Relaxed surfaces of MgAl2O4 (Pnma)

Miller indices refer to the conventional cell with roughly a = 8.6 Å, b = 2.8 Å, c = 9.9 Å. A slab's termination, or an adsorbate's site, needn't be the most stable one. Unless it was free, the lattice is the bulk crystal's, which may come from another functional.

A (001) slab (16 Al, 8 Mg and 32 O atoms), relaxed in r2SCAN:
56
Lattice="2.7839 0 0 0 8.6608 0 0 0 33.513" pbc="T T F"
O 0.579 5.264 7.229
O 1.662 0.097 7.302
O 0.534 2.762 7.538
Al 1.948 4.009 7.673
Mg 1.976 6.744 7.734
Al 0.263 1.018 7.902
O 0.696 7.095 9.298
O 2.034 4.399 9.453
O 2.347 1.07 9.619
Al 0.666 5.1 10.403
Al 2.161 7.851 10.378
Mg 0.946 1.845 10.829
O 2.116 6.117 11.292
O 0.786 8.41 11.474
O 0.737 3.776 11.798
O 2.147 1.657 12.639
Mg 0.752 6.487 12.809
Al 2.141 3.505 13.054
Al 0.757 0.484 13.175
O 2.156 7.874 13.623
O 2.146 5.274 13.876
O 0.754 3.222 14.367
O 0.76 0.72 15.053
Al 0.757 4.957 15.2
Al 2.152 8.064 15.47
Mg 2.15 2.227 15.655
O 0.759 6.788 15.9
O 2.15 4.393 16.273
O 2.151 0.061 17.179
O 0.761 2.457 17.55
Mg 2.151 6.556 17.796
Al 2.154 3.732 17.981
Al 0.758 0.625 18.252
O 0.763 5.048 18.4
O 0.757 7.549 19.085
O 2.148 0.94 19.575
O 2.16 3.541 19.828
Al 0.76 4.811 20.277
Al 2.145 7.832 20.398
Mg 0.757 2.153 20.643
O 2.151 5.983 20.813
O 0.742 8.101 21.653
O 0.792 4.074 21.978
O 2.122 1.78 22.16
Mg 0.952 6.169 22.623
Al 0.673 0.763 23.048
Al 2.167 3.514 23.073
O 2.354 5.392 23.834
O 2.042 0.06 23.998
O 0.703 2.755 24.153
Al 0.274 5.337 25.549
Mg 1.984 2.402 25.717
Al 1.957 8.329 25.777
O 0.544 7.081 25.911
O 1.674 4.416 26.15
O 0.588 0.923 26.222
